Relaxed structures from a DFT study of Si on Hf's site in HfO2 (P21/c)

They can include metastable forms, forms that only their symmetry keeps from distorting, and reference structures, such as a clean host or a free molecule. Many lattices were held, and may come from another functional. Learned potentials proposed many of the starting structures, and made any amorphous part.

A supercell with the defect (31 Hf, 64 O and 1 Si atoms, charge -1, net moment 1 μB), relaxed in r2SCAN:
96
Lattice="1.7293 0 -10.4475 9.3624 0 5.2101 -5.1136 -10.3633 0.0068" pbc="T T T"
O -1.342 -8.629 -9.626
Hf 0.409 -2.366 -9.356
Hf -2.472 -10.154 -8.907
O -0.843 -6.096 -8.62
O 4.316 -0.905 -8.647
O 0.95 -9.158 -8.082
O 1.061 -3.805 -7.944
O 1.48 -6.43 -7.848
O 1.533 -1.312 -7.722
O -1.76 -9.509 -7.011
O 3.353 -4.349 -7.005
Hf 5.089 -5.388 -6.772
Hf 0.025 -5.441 -6.746
Hf 5.134 -0.159 -6.746
Hf 2.198 -2.792 -6.319
Hf 7.303 -2.811 -6.323
Si 2.751 -8.159 -6.14
O 3.97 -7.019 -6.068
O -1.218 -6.909 -6.033
O 3.931 -1.72 -6.044
O 5.731 -9.12 -5.335
O 0.621 -3.865 -5.35
O 5.737 -3.933 -5.346
O 0.5 -9.218 -5.208
O 6.201 -6.432 -5.107
O 1.027 -6.334 -5.07
O 6.264 -1.299 -5.124
O 1.111 -1.238 -5.114
O 2.979 -8.674 -4.536
O -2.207 -8.616 -4.393
O 2.94 -3.451 -4.421
O 8.062 -3.466 -4.432
Hf -0.404 -7.565 -4.18
Hf 4.654 -2.367 -4.162
Hf 4.728 -7.538 -4.086
Hf -0.46 -2.358 -4.137
Hf 1.705 -10.158 -3.711
Hf -3.351 -10.134 -3.699
Hf 1.737 -4.955 -3.722
Hf 6.889 -4.948 -3.687
O -1.641 -6.065 -3.41
O 3.482 -6.065 -3.449
O 3.482 -0.86 -3.425
O 8.584 -0.868 -3.439
O 0.186 -9.02 -2.685
O 5.305 -9.015 -2.723
O 0.183 -3.845 -2.727
O 5.297 -3.836 -2.726
O 0.692 -6.519 -2.507
O 5.789 -6.507 -2.489
O 0.685 -1.343 -2.499
O 5.798 -1.323 -2.516
O 2.534 -9.439 -1.879
O -2.624 -9.509 -1.785
O 2.499 -4.326 -1.804
O 7.632 -4.294 -1.811
Hf -0.89 -5.423 -1.534
Hf 4.217 -5.394 -1.526
Hf 4.221 -0.214 -1.528
Hf 9.327 -0.207 -1.549
Hf 1.319 -7.983 -1.099
Hf 6.449 -7.991 -1.074
Hf 1.328 -2.832 -1.077
Hf 6.441 -2.815 -1.094
O -2.074 -6.903 -0.787
O 3.055 -6.902 -0.812
O 3.048 -1.736 -0.818
O 8.132 -1.677 -0.801
O -0.232 -9.102 -0.136
O 4.855 -9.105 -0.118
O -0.254 -3.941 -0.112
O 4.874 -3.928 -0.117
O 0.263 -6.452 0.07
O 5.353 -6.435 0.111
O 0.253 -1.266 0.106
O 5.346 -1.247 0.102
O 2.074 -8.657 0.792
O 2.065 -3.466 0.808
O 7.182 -3.452 0.799
Hf -1.303 -7.561 1.129
Hf 3.786 -7.56 1.081
Hf 3.775 -2.379 1.087
Hf 0.845 -10.129 1.514
Hf 0.855 -5.004 1.529
Hf 6.023 -4.977 1.521
O 2.616 -6.051 1.799
O 7.714 -0.859 1.827
O 4.436 -9.033 2.499
O 4.424 -3.869 2.5
O 4.927 -6.522 2.725
O 4.942 -1.357 2.713
O 1.642 -9.445 3.441
O 6.752 -4.319 3.408
Hf 8.508 -0.242 3.689
Hf 5.582 -7.993 4.142
O 7.3 -1.716 4.402

A supercell with the defect (31 Hf, 64 O and 1 Si atoms, charge -1, net moment 1 μB), relaxed in HSE06:
96
Lattice="1.7293 0 -10.4475 9.3624 0 5.2101 -5.1136 -10.3633 0.0068" pbc="T T T"
O -1.332 -8.646 -9.644
Hf 0.404 -2.365 -9.355
Hf -2.467 -10.154 -8.906
O -0.859 -6.116 -8.599
O 4.307 -0.919 -8.63
O 0.958 -9.162 -8.089
O 1.074 -3.801 -7.952
O 1.466 -6.417 -7.854
O 1.523 -1.307 -7.715
O -1.749 -9.493 -7.028
O 3.363 -4.335 -7.022
Hf 5.088 -5.387 -6.776
Hf 0.019 -5.442 -6.747
Hf 5.131 -0.156 -6.746
Hf 2.202 -2.792 -6.32
Hf 7.308 -2.811 -6.323
Si 2.761 -8.163 -6.139
O 3.965 -7.012 -6.055
O -1.228 -6.895 -6.016
O 3.921 -1.703 -6.027
O 0.631 -3.86 -5.359
O 5.748 -3.932 -5.356
O 5.743 -9.119 -5.343
O 0.507 -9.221 -5.206
O 6.19 -6.433 -5.099
O 1.009 -6.326 -5.063
O 6.256 -1.304 -5.116
O 1.099 -1.238 -5.106
O 2.989 -8.688 -4.546
O -2.2 -8.631 -4.41
O 2.949 -3.467 -4.44
O 8.074 -3.484 -4.449
Hf -0.408 -7.566 -4.181
Hf 4.648 -2.368 -4.164
Hf 4.725 -7.537 -4.084
Hf -0.464 -2.357 -4.138
Hf 1.704 -10.161 -3.709
Hf -3.347 -10.133 -3.7
Hf 1.739 -4.954 -3.724
Hf 6.894 -4.948 -3.688
O -1.652 -6.081 -3.394
O 3.474 -6.078 -3.436
O 3.472 -0.875 -3.41
O 8.573 -0.884 -3.422
O 0.195 -9.022 -2.688
O 5.317 -9.016 -2.732
O 0.194 -3.846 -2.736
O 5.309 -3.838 -2.735
O 0.682 -6.518 -2.502
O 5.776 -6.507 -2.482
O 0.674 -1.343 -2.492
O 5.787 -1.32 -2.509
O 2.542 -9.427 -1.895
O -2.614 -9.493 -1.801
O 2.509 -4.31 -1.821
O 7.641 -4.279 -1.829
Hf -0.894 -5.424 -1.536
Hf 4.211 -5.394 -1.527
Hf 4.217 -0.214 -1.527
Hf 9.32 -0.206 -1.55
Hf 1.322 -7.984 -1.099
Hf 6.452 -7.991 -1.075
Hf 1.333 -2.834 -1.076
Hf 6.446 -2.816 -1.095
O -2.085 -6.886 -0.769
O 3.045 -6.888 -0.797
O 3.038 -1.72 -0.801
O 8.122 -1.662 -0.785
O -0.221 -9.103 -0.142
O 4.864 -9.102 -0.127
O -0.241 -3.942 -0.12
O 4.885 -3.926 -0.127
O 0.253 -6.457 0.074
O 5.342 -6.436 0.118
O 0.243 -1.268 0.114
O 5.335 -1.248 0.109
O 2.083 -8.671 0.777
O 2.076 -3.48 0.79
O 7.192 -3.467 0.78
Hf -1.308 -7.559 1.13
Hf 3.781 -7.56 1.08
Hf 3.769 -2.377 1.087
Hf 0.847 -10.13 1.513
Hf 0.857 -5.005 1.528
Hf 6.028 -4.977 1.519
O 2.608 -6.064 1.812
O 7.705 -0.873 1.843
O 4.446 -9.036 2.49
O 4.434 -3.872 2.492
O 4.917 -6.521 2.732
O 4.932 -1.355 2.721
O 1.654 -9.434 3.429
O 6.762 -4.303 3.389
Hf 8.507 -0.245 3.689
Hf 5.586 -7.995 4.142
O 7.291 -1.703 4.419

A supercell with the defect (31 Hf, 64 O and 1 Si atoms, charge -1, net moment 1 μB), relaxed in PBEsol:
96
Lattice="1.7293 0 -10.4475 9.3624 0 5.2101 -5.1136 -10.3633 0.0068" pbc="T T T"
O -1.34 -8.628 -9.626
Hf 0.412 -2.362 -9.355
Hf -2.474 -10.149 -8.906
O -0.838 -6.095 -8.618
O 4.316 -0.902 -8.645
O 0.95 -9.152 -8.077
O 1.061 -3.81 -7.941
O 1.49 -6.445 -7.838
O 1.534 -1.316 -7.722
O -1.755 -9.51 -7.011
O 3.355 -4.348 -7.008
Hf 5.09 -5.395 -6.769
Hf 0.029 -5.445 -6.746
Hf 5.138 -0.165 -6.746
Hf 2.198 -2.799 -6.317
Hf 7.3 -2.817 -6.323
Si 2.703 -8.143 -6.137
O 3.962 -7.012 -6.061
O -1.217 -6.906 -6.03
O 3.928 -1.718 -6.041
O 5.731 -9.119 -5.331
O 0.622 -3.873 -5.344
O 5.737 -3.934 -5.343
O 0.53 -9.199 -5.225
O 6.202 -6.431 -5.111
O 1.044 -6.346 -5.078
O 6.261 -1.294 -5.126
O 1.111 -1.24 -5.114
O 2.978 -8.669 -4.522
O -2.197 -8.621 -4.397
O 2.943 -3.452 -4.422
O 8.064 -3.466 -4.433
Hf -0.399 -7.559 -4.179
Hf 4.657 -2.363 -4.16
Hf 4.726 -7.536 -4.09
Hf -0.459 -2.352 -4.133
Hf 1.708 -10.153 -3.711
Hf -3.353 -10.129 -3.697
Hf 1.738 -4.952 -3.721
Hf 6.888 -4.945 -3.687
O -1.641 -6.065 -3.41
O 3.483 -6.062 -3.444
O 3.48 -0.862 -3.423
O 8.583 -0.869 -3.435
O 0.188 -9.022 -2.689
O 5.307 -9.017 -2.719
O 0.184 -3.844 -2.724
O 5.299 -3.837 -2.723
O 0.691 -6.521 -2.51
O 5.792 -6.509 -2.49
O 0.68 -1.341 -2.498
O 5.798 -1.326 -2.517
O 2.534 -9.446 -1.874
O -2.62 -9.508 -1.787
O 2.501 -4.326 -1.804
O 7.636 -4.295 -1.811
Hf -0.888 -5.427 -1.534
Hf 4.22 -5.4 -1.526
Hf 4.225 -0.221 -1.528
Hf 9.331 -0.214 -1.546
Hf 1.319 -7.99 -1.099
Hf 6.449 -7.996 -1.075
Hf 1.325 -2.835 -1.077
Hf 6.44 -2.82 -1.093
O -2.075 -6.904 -0.787
O 3.053 -6.903 -0.81
O 3.046 -1.736 -0.816
O 8.133 -1.681 -0.798
O -0.231 -9.103 -0.136
O 4.858 -9.106 -0.114
O -0.253 -3.942 -0.109
O 4.875 -3.929 -0.114
O 0.263 -6.451 0.07
O 5.353 -6.436 0.11
O 0.251 -1.263 0.106
O 5.346 -1.246 0.101
O 2.075 -8.655 0.792
O 2.066 -3.465 0.808
O 7.184 -3.451 0.8
Hf -1.3 -7.558 1.127
Hf 3.788 -7.555 1.083
Hf 3.777 -2.374 1.088
Hf 0.843 -10.123 1.516
Hf 0.854 -4.999 1.528
Hf 6.02 -4.973 1.521
O 2.615 -6.05 1.8
O 7.71 -0.857 1.83
O 4.436 -9.032 2.502
O 4.426 -3.868 2.503
O 4.927 -6.522 2.723
O 4.941 -1.358 2.712
O 1.631 -9.443 3.443
O 6.755 -4.319 3.407
Hf 8.501 -0.239 3.692
Hf 5.579 -7.998 4.141
O 7.296 -1.717 4.405

A supercell with the defect (31 Hf, 64 O and 1 Si atoms, charge -1, net moment 1 μB), relaxed in RPBE:
96
Lattice="1.7293 0 -10.4475 9.3624 0 5.2101 -5.1136 -10.3633 0.0068" pbc="T T T"
O -1.362 -8.592 -9.59
Hf 0.415 -2.368 -9.356
Hf -2.477 -10.151 -8.906
O -0.802 -6.056 -8.656
O 4.337 -0.871 -8.68
O 0.942 -9.14 -8.058
O 1.045 -3.814 -7.933
O 1.52 -6.47 -7.826
O 1.548 -1.323 -7.73
O -1.781 -9.544 -6.977
O 3.332 -4.378 -6.971
Hf 5.086 -5.393 -6.766
Hf 0.043 -5.449 -6.747
Hf 5.138 -0.162 -6.746
Hf 2.197 -2.796 -6.312
Hf 7.298 -2.814 -6.321
Si 2.679 -8.13 -6.133
O 3.959 -7.027 -6.09
O -1.192 -6.938 -6.064
O 3.951 -1.754 -6.074
O 5.715 -9.119 -5.323
O 0.607 -3.885 -5.335
O 5.722 -3.939 -5.332
O 0.52 -9.198 -5.227
O 1.084 -6.367 -5.093
O 6.213 -6.43 -5.12
O 6.274 -1.288 -5.132
O 1.127 -1.24 -5.119
O 2.95 -8.631 -4.502
O -2.216 -8.589 -4.362
O 2.92 -3.421 -4.385
O 8.04 -3.432 -4.398
Hf -0.393 -7.564 -4.182
Hf 4.659 -2.369 -4.159
Hf 4.723 -7.539 -4.096
Hf -0.458 -2.355 -4.131
Hf 1.712 -10.155 -3.714
Hf -3.353 -10.134 -3.693
Hf 1.737 -4.961 -3.721
Hf 6.888 -4.95 -3.682
O 3.504 -6.033 -3.472
O 3.503 -0.831 -3.454
O 8.609 -0.834 -3.471
O -1.614 -6.03 -3.445
O 0.174 -9.019 -2.685
O 5.289 -9.012 -2.711
O 0.17 -3.84 -2.716
O 5.284 -3.835 -2.714
O 0.708 -6.524 -2.519
O 5.81 -6.512 -2.497
O 0.693 -1.341 -2.504
O 5.815 -1.332 -2.522
O -2.642 -9.542 -1.75
O 2.516 -9.473 -1.845
O 2.477 -4.359 -1.77
O 7.619 -4.328 -1.776
Hf -0.885 -5.422 -1.535
Hf 4.222 -5.395 -1.526
Hf 4.228 -0.218 -1.528
Hf 9.335 -0.21 -1.547
Hf 1.32 -7.987 -1.097
Hf 6.448 -7.992 -1.072
Hf 1.323 -2.829 -1.076
Hf 6.441 -2.818 -1.09
O 3.071 -1.771 -0.85
O -2.05 -6.938 -0.822
O 3.077 -6.935 -0.842
O 8.154 -1.708 -0.827
O -0.245 -9.103 -0.127
O 4.845 -9.112 -0.104
O -0.27 -3.943 -0.102
O 4.861 -3.933 -0.104
O 0.278 -6.444 0.066
O 5.37 -6.433 0.103
O 0.264 -1.257 0.098
O 5.362 -1.241 0.095
O 2.057 -8.626 0.822
O 2.042 -3.435 0.842
O 7.16 -3.418 0.837
Hf -1.294 -7.563 1.129
Hf 3.791 -7.559 1.083
Hf 3.78 -2.379 1.087
Hf 0.841 -10.121 1.524
Hf 0.855 -5.005 1.532
Hf 6.019 -4.977 1.524
O 2.639 -6.017 1.769
O 7.728 -0.826 1.803
O 4.422 -9.027 2.511
O 4.41 -3.862 2.513
O 4.942 -6.524 2.718
O 4.955 -1.358 2.706
O 6.732 -4.353 3.443
O 1.601 -9.458 3.481
Hf 8.495 -0.229 3.692
Hf 5.58 -7.992 4.144
O 7.315 -1.745 4.373
